Relaxed surfaces of Mg2Pd3In (R-3m)

Miller indices refer to the conventional cell with roughly a = 5.4 Å, c = 12.8 Å. A slab's termination, or an adsorbate's site, needn't be the most stable one. Unless it was free, the lattice is the bulk crystal's, which may come from another functional.

A (11-23) slab (10 In, 20 Mg and 30 Pd atoms), relaxed in r2SCAN with the first 18 atoms held:
60
Lattice="5.2143 0 0 0.6175 18.1904 0 0 0 25.8052" pbc="T T F"
Mg 4.439 5.264 10.905
Mg 2.141 14.359 10.905
Pd 1.767 1.105 11.756
Pd 4.683 10.2 11.756
Mg 2.01 6.042 12.607
Mg 4.926 15.137 12.607
In 0.618 3.145 12.903
Pd 3.225 3.145 12.903
Pd 4.683 7.693 12.903
Pd 0.926 12.241 12.903
In 3.533 12.241 12.903
Pd 2.384 16.788 12.903
Mg 4.439 0.249 13.198
Mg 2.141 9.344 13.198
Pd 4.683 5.185 14.049
Pd 2.384 14.281 14.049
Mg 2.01 1.027 14.901
Mg 4.926 10.122 14.901
In 2.409 3.934 7.918
In 5.48 12.795 8
Pd 5.297 17.369 8.069
Pd 3.564 1.541 8.221
Mg 2.072 15.6 8.241
Mg 4.183 6.589 8.379
Pd 1.379 10.291 8.36
Pd 4.986 3.936 8.6
Pd 2.814 12.872 8.629
Mg 1.052 1.174 8.963
Mg 4 10.294 9.05
Pd 4.555 15.07 9.301
Pd 1.596 6.038 9.4
In 0.709 8.346 10.272
In 3.674 17.412 10.333
Pd 1.694 3.598 10.541
Mg 4.07 2.194 10.615
Pd 3.279 7.953 10.563
Mg 1.783 11.261 10.646
Pd 4.672 12.776 10.617
Pd 1.054 16.924 10.563
Pd 4.694 2.61 15.188
Mg 2.368 4.125 15.159
Pd 0.872 7.433 15.242
Mg 5.295 13.192 15.19
Pd 3.714 16.653 15.242
Pd 2.457 11.788 15.264
In 3.442 7.04 15.533
In 1.094 16.165 15.472
Pd 2.555 9.348 16.405
Pd 4.81 0.316 16.504
Mg 5.365 5.092 16.755
Mg 3.099 14.212 16.842
Pd 1.337 2.514 17.176
Pd 4.379 11.45 17.205
Pd 2.772 5.095 17.446
Mg 5.182 8.797 17.426
Pd 0.587 13.845 17.584
Mg 2.696 17.976 17.564
Pd 4.685 16.208 17.737
In 3.885 2.591 17.806
In 1.742 11.452 17.887

A (10-14) slab (10 In, 20 Mg and 30 Pd atoms), relaxed in r2SCAN with the first 16 atoms held:
60
Lattice="7.5893 0 0 0 11.0288 0 0 0 27.3324" pbc="T T F"
In 6.741 0 12.367
Pd 2.946 2.757 12.367
In 6.741 5.514 12.367
Pd 2.946 8.272 12.367
Mg 3.78 0 13.653
Pd 0.943 1.379 13.666
Mg 5.694 2.757 13.679
Pd 0.943 4.136 13.666
Mg 3.78 5.514 13.653
Pd 0.943 6.893 13.666
Mg 5.694 8.272 13.679
Pd 0.943 9.65 13.666
Pd 6.529 0 14.965
In 2.734 2.757 14.965
Pd 6.529 5.514 14.965
In 2.734 8.272 14.965
Pd 5.669 4.175 7.141
In 0.378 5.448 7.232
Mg 7.343 2.517 8.241
Mg 4.289 5.659 8.847
In 4.265 2.798 8.895
Mg 4.099 11.005 8.93
Mg 6.405 8.663 9.032
Pd 1.941 4.204 9.102
Pd 1.051 6.984 9.247
Pd 1.298 9.831 9.2
Pd 1.908 1.481 9.329
In 3.306 8.257 9.51
Pd 6.841 0.373 9.67
Pd 6.874 4.884 9.708
Pd 5.184 7.068 10.978
Pd 4.862 9.769 11.132
Pd 4.86 1.497 11.211
Mg 0.368 2.766 11.207
Pd 4.656 4.318 11.213
Mg 2.103 5.567 11.328
Mg 0.359 8.318 11.409
Mg 2.128 10.997 11.404
Mg 1.46 0.014 16.028
Mg 7.384 2.83 16.122
Pd 4.331 4.494 16.132
Pd 4.848 7.261 16.078
Mg 1.612 5.512 16.222
Mg 7.419 8.316 16.171
Pd 4.776 1.71 16.282
Pd 4.279 9.963 16.288
In 6.305 5.609 17.517
Pd 2.741 7.981 17.642
Pd 2.742 2.991 17.712
In 6.133 0.001 17.85
Pd 0.629 1.485 18.26
Mg 3.12 0.324 18.364
Pd 0.759 9.728 18.351
Mg 5.389 3.039 18.612
Pd 0.524 4.158 18.619
Mg 5.4 8.17 18.684
Mg 3.229 5.498 18.754
Pd 0.529 6.958 18.82
Pd 5.654 5.613 19.946
In 2.326 8.463 20.202

A (01-12) slab (8 In, 16 Mg and 24 Pd atoms), relaxed in r2SCAN with the first 20 atoms held:
48
Lattice="5.2143 0 0 0 11.0288 0 0 0 29.4682" pbc="T T F"
Mg 2.01 2.757 11.888
Mg 2.01 8.272 11.888
Pd 4.683 1.379 12.843
Pd 4.683 4.136 12.843
Pd 4.683 6.893 12.843
Pd 4.683 9.65 12.843
Mg 2.141 0 13.798
Mg 2.141 5.514 13.798
Pd 0.926 2.757 14.734
In 3.533 2.757 14.734
Pd 0.926 8.272 14.734
In 3.533 8.272 14.734
Mg 4.926 0 15.67
Mg 4.926 5.514 15.67
Pd 2.384 1.379 16.625
Pd 2.384 4.136 16.625
Pd 2.384 6.893 16.625
Pd 2.384 9.65 16.625
Mg 5.056 2.757 17.58
Mg 5.056 8.272 17.58
In 2.353 8.272 6.848
Pd 4.873 8.272 7.571
Mg 4.122 5.795 8.373
Mg 4.122 10.748 8.373
Pd 1.603 6.902 9.011
Pd 1.603 9.641 9.011
Pd 2 1.464 9.16
Pd 2 4.051 9.16
Mg 4.407 2.757 10.021
Mg 4.433 8.272 10.235
In 0.63 0.086 10.926
In 0.63 5.428 10.926
Pd 3.223 5.686 10.947
Pd 3.223 10.857 10.947
Pd 3.844 0.172 18.521
Pd 3.844 5.343 18.521
In 1.222 5.601 18.543
In 1.222 10.942 18.543
Mg 2.634 2.757 19.233
Mg 2.66 8.272 19.447
Pd 5.067 6.978 20.309
Pd 5.067 9.565 20.309
Pd 0.249 1.388 20.457
Pd 0.249 4.126 20.457
Mg 2.944 0.28 21.095
Mg 2.944 5.234 21.095
Pd 2.194 2.757 21.898
In 4.714 2.757 22.62
